Relaxed structures from a DFT study of one K atom on free-standing monolayer 1H-MoTe2 with two Te vacancies, one in each face and as close as they can be

They can include metastable forms and reference structures, such as a clean host or a free molecule. Learned potentials proposed many of the starting structures, and made any amorphous part.

A slab (KMo21Te40, net moment 1 μB), relaxed in r2SCAN+rVV10:
62
Lattice="15.928 3.0653 0 -10.6187 12.2614 0 0 0 18" pbc="T T F"
Te -1.641 2.879 6.429
Te 1.754 2.947 6.41
Te 5.344 3.045 6.399
Te 8.94 3.055 6.419
Te 12.621 3.052 6.431
Te -3.5 6.07 6.418
Te 0.031 6.099 6.394
Te 3.564 6.085 6.412
Te 7.123 6.116 6.409
Te 10.683 6.105 6.403
Te -5.319 9.189 6.396
Te -1.754 9.181 6.409
Te 1.812 9.195 6.412
Te 5.33 9.188 6.398
Te 8.847 9.216 6.418
Te -7.237 12.281 6.445
Te -3.557 12.256 6.414
Te 0.03 12.254 6.394
Te 3.615 12.332 6.403
Te 6.965 12.394 6.451
Mo 1.414 0.921 8.19
Mo 5.271 1.031 8.198
Mo 14.628 3.816 8.196
Mo 3.565 4.022 8.198
Mo 0.047 4.052 8.195
Mo 7.128 4.066 8.199
Mo 10.745 4.081 8.2
Mo -5.284 7.146 8.197
Mo -1.73 7.121 8.195
Mo 1.793 7.128 8.197
Mo 5.337 7.136 8.199
Mo 8.897 7.143 8.2
Mo 12.461 7.059 8.2
Mo -7.091 10.22 8.193
Mo -3.546 10.201 8.195
Mo 0.029 10.217 8.195
Mo 3.596 10.232 8.198
Mo 7.045 10.247 8.199
Mo -1.74 13.259 8.197
Mo 1.814 13.259 8.196
Mo 5.188 13.645 8.191
Te -7.236 12.277 9.938
Te 6.97 12.395 9.932
Te -1.639 2.885 9.958
Te 1.751 2.95 9.975
Te 5.347 3.047 9.996
Te 12.616 3.047 9.956
Te 8.938 3.053 9.977
Te -3.499 6.076 9.975
Te 0.029 6.102 9.995
Te 3.562 6.086 9.982
Te 7.123 6.116 9.988
Te 10.678 6.108 9.995
Te -5.317 9.19 9.992
Te -1.754 9.181 9.979
Te 1.808 9.194 9.981
Te 5.329 9.184 9.999
Te 8.85 9.217 9.977
Te -3.555 12.253 9.978
Te 0.028 12.251 9.996
Te 3.611 12.333 9.984
K -10.57 12.234 11.606

A slab (KMo21Te40, net moment 1 μB), relaxed in r2SCAN+rVV10:
62
Lattice="15.928 3.0653 0 -10.6187 12.2614 0 0 0 18" pbc="T T F"
Te -1.668 3.137 6.508
Te 1.704 3.142 6.519
Te 8.999 9.078 6.479
Te 1.645 9.188 6.482
Te 7.207 12.178 6.505
Te -0.089 12.271 6.548
Te 5.273 3.079 6.583
Te 8.916 3.079 6.601
Te -3.496 6.133 6.561
Te 7.092 6.138 6.586
Te 10.712 6.074 6.583
Te -0.003 6.214 6.563
Te 3.546 6.187 6.581
Te -5.323 9.182 6.587
Te -1.832 9.246 6.573
Te -3.671 12.313 6.589
Te 3.448 12.287 6.564
Te 12.759 3.111 6.674
Te 5.313 9.338 6.686
Te -7.431 12.317 6.657
Mo 5.144 1.061 8.372
Mo 1.221 1.306 8.372
Mo -3.484 4.107 8.371
Mo 3.522 4.137 8.371
Mo 7.088 4.089 8.37
Mo 10.76 4.072 8.371
Mo 0.01 4.207 8.374
Mo 14.726 4.385 8.37
Mo -5.28 7.095 8.372
Mo 8.91 7.122 8.371
Mo -1.776 7.203 8.37
Mo 1.758 7.225 8.372
Mo 5.321 7.19 8.373
Mo 7.455 10.123 8.377
Mo -7.111 10.2 8.369
Mo -0.044 10.226 8.372
Mo 3.206 10.187 8.378
Mo -3.602 10.253 8.368
Mo 5.348 11.684 8.382
Mo 1.647 13.239 8.374
Mo -1.829 13.279 8.369
Te 8.913 3.077 10.137
Te 12.743 3.111 10.062
Te 5.315 9.327 10.067
Te -7.416 12.318 10.081
Te -3.668 12.311 10.149
Te -1.672 3.141 10.23
Te 1.708 3.147 10.219
Te 5.278 3.084 10.156
Te -3.495 6.135 10.18
Te 7.094 6.136 10.154
Te 10.707 6.076 10.157
Te -0.006 6.218 10.179
Te 3.546 6.186 10.162
Te -5.317 9.183 10.152
Te -1.835 9.246 10.166
Te -0.097 12.27 10.195
Te 3.428 12.27 10.199
Te 9.007 9.071 10.266
Te 1.635 9.18 10.265
Te 7.227 12.167 10.251
K 5.308 15.103 11.521

A slab (KMo21Te40, net moment 1 μB), relaxed in r2SCAN+rVV10:
62
Lattice="15.928 3.0653 0 -10.6187 12.2614 0 0 0 18" pbc="T T F"
Te -1.392 2.988 6.576
Te 1.449 3.012 6.573
Te 5.339 3.089 7.032
Te 10.597 6.101 7.031
Te 1.649 9.136 6.951
Te -5.255 9.177 7.021
Te -1.806 9.196 7.044
Te 8.97 9.157 6.963
Te -0.077 12.247 7.043
Te 8.854 3.083 7.061
Te -3.512 6.01 7.09
Te 3.549 6.08 7.096
Te 7.068 6.186 7.062
Te -3.579 12.284 7.067
Te 3.414 12.292 7.066
Te 7.196 12.318 7.071
Te 12.518 3.165 7.154
Te -0.007 6.093 7.15
Te 5.303 9.364 7.169
Te -7.212 12.379 7.159
Mo 5.321 1.099 8.868
Mo 2.155 1.958 8.873
Mo 0.028 3.898 8.868
Mo 3.539 3.876 8.867
Mo 7.104 4.137 8.861
Mo 10.592 4.116 8.866
Mo 13.785 4.999 8.866
Mo 12.386 6.903 8.869
Mo -5.3 7.14 8.859
Mo -1.815 7.176 8.854
Mo 1.789 7.194 8.854
Mo 5.325 7.207 8.856
Mo 8.85 7.199 8.859
Mo -6.904 10.214 8.869
Mo -3.55 10.222 8.859
Mo -0.029 10.18 8.858
Mo 3.176 10.166 8.862
Mo 7.434 10.183 8.863
Mo 5.309 11.691 8.876
Mo -1.803 13.293 8.862
Mo 1.607 13.27 8.868
Te 12.502 3.161 10.588
Te -3.512 6.023 10.63
Te -0.008 6.109 10.561
Te 3.55 6.089 10.62
Te 5.301 9.347 10.556
Te -7.193 12.372 10.59
Te 5.345 3.096 10.698
Te 8.848 3.081 10.664
Te 10.587 6.107 10.697
Te 7.066 6.188 10.653
Te -5.241 9.171 10.703
Te -1.806 9.192 10.669
Te -0.087 12.24 10.682
Te -3.572 12.278 10.657
Te 3.385 12.258 10.686
Te 7.227 12.28 10.683
Te 1.642 9.124 10.764
Te 8.978 9.149 10.755
Te -1.431 3.049 11.157
Te 1.466 3.061 11.174
K 5.312 15.116 11.427

A slab (KMo21Te40, net moment 1 μB), relaxed in r2SCAN+rVV10:
62
Lattice="15.928 3.0653 0 -10.6187 12.2614 0 0 0 18" pbc="T T F"
Te -1.342 2.714 6.827
Te 12.262 3.011 7.202
Te 1.756 3.208 7.247
Te 3.544 6.338 7.226
Te 1.628 9.191 7.178
Te -3.513 12.168 7.223
Te 3.449 12.275 7.222
Te 8.699 3.024 7.281
Te -5.185 9.083 7.28
Te 9.027 9.082 7.276
Te -1.803 9.157 7.326
Te -7.096 12.12 7.321
Te -0.122 12.223 7.313
Te 7.233 12.237 7.264
Te -3.503 6.071 7.371
Te 7.094 6.142 7.379
Te -0.03 6.157 7.413
Te 5.333 9.338 7.426
Te 5.155 3.018 7.451
Te 10.779 6.055 7.479
Mo 13.084 5.136 8.853
K 5.389 15.224 8.888
Mo 1.669 13.264 9.021
Mo 3.132 1.866 9.102
Mo 10.447 3.894 9.129
Mo -0.16 4.004 9.058
Mo 7.039 4.074 9.149
Mo 3.368 4.482 9.126
Mo 5.279 7.187 9.126
Mo 1.828 7.297 9.113
Mo -6.85 10.036 9.111
Mo -3.524 10.211 9.142
Mo -0.034 10.17 9.109
Mo 3.161 10.214 9.085
Mo 7.462 10.156 9.126
Mo 5.332 11.666 9.074
Mo -5.15 12.996 9.127
Mo -1.902 13.267 9.114
Mo -5.261 7.134 9.196
Mo 8.883 7.146 9.191
Mo -1.845 7.185 9.175
Mo -3.582 4.337 9.396
Te 12.516 3.125 10.707
Te 5.129 3.009 10.813
Te 0.012 6.13 10.818
Te 5.304 9.369 10.784
Te 1.655 3.168 10.909
Te 7.036 6.139 10.931
Te -7.133 12.132 10.89
Te -0.05 12.279 10.855
Te 3.437 12.318 10.878
Te 7.184 12.28 10.921
Te 8.724 3.002 10.986
Te -1.761 3.127 11.044
Te 10.572 6.008 10.968
Te 3.531 6.344 11.023
Te -5.226 9.173 11.018
Te -1.767 9.215 10.955
Te 1.651 9.213 11.026
Te -3.5 12.194 11.033
Te 8.961 9.12 11.06
Te -3.531 6.31 11.173

A slab (KMo21Te40, net moment 1 μB), relaxed in r2SCAN+rVV10:
62
Lattice="15.928 3.0653 0 -10.6187 12.2614 0 0 0 18" pbc="T T F"
Te -1.737 3.118 6.78
Te 10.484 6.063 6.842
Te 8.947 9.141 6.849
Te 8.745 3.035 6.947
Te -3.534 6.162 6.875
Te 3.497 6.368 6.877
Te -5.216 9.131 6.903
Te 1.633 9.238 6.894
Te -3.497 12.183 6.892
Te 1.647 3.168 6.997
Te 6.982 6.152 6.953
Te -1.774 9.171 6.989
Te -7.133 12.126 7.04
Te -0.069 12.276 6.995
Te 7.188 12.279 6.982
Te 3.433 12.362 7.034
Te 5.113 3.016 7.073
Te 0.022 6.103 7.118
Te 5.284 9.392 7.11
Te 12.537 3.157 7.179
Mo 12.279 7.094 8.547
Mo 6.997 4.098 8.741
Mo 10.499 4.066 8.741
Mo -5.29 7.12 8.746
Mo 8.808 7.161 8.713
Mo 3.132 1.899 8.801
Mo 3.372 4.506 8.774
Mo -1.816 7.137 8.775
Mo 5.254 7.207 8.768
Mo 1.824 7.322 8.808
Mo -6.84 10.012 8.807
Mo -3.534 10.185 8.785
Mo -0.043 10.215 8.811
Mo 3.156 10.244 8.818
Mo 7.448 10.161 8.78
Mo 5.332 11.683 8.823
Mo -5.148 13.026 8.779
Mo -1.86 13.271 8.784
Mo -0.188 3.949 8.866
Mo 1.586 13.27 8.854
K -10.427 12.103 8.954
Mo 13.516 4.998 9.061
Te 5.149 3.033 10.456
Te -3.518 5.941 10.489
Te -0.003 6.125 10.516
Te 10.614 6.108 10.493
Te 7.038 6.15 10.526
Te 5.311 9.357 10.475
Te 8.733 3.084 10.556
Te -1.799 9.144 10.596
Te 8.977 9.087 10.648
Te -7.09 12.126 10.571
Te 7.226 12.229 10.646
Te -0.125 12.257 10.639
Te 3.444 12.354 10.64
Te 12.259 3.115 10.653
Te 1.787 3.223 10.672
Te 3.534 6.356 10.681
Te -5.181 9.063 10.659
Te 1.628 9.23 10.734
Te -3.504 12.184 10.67
Te -1.213 2.68 11.22
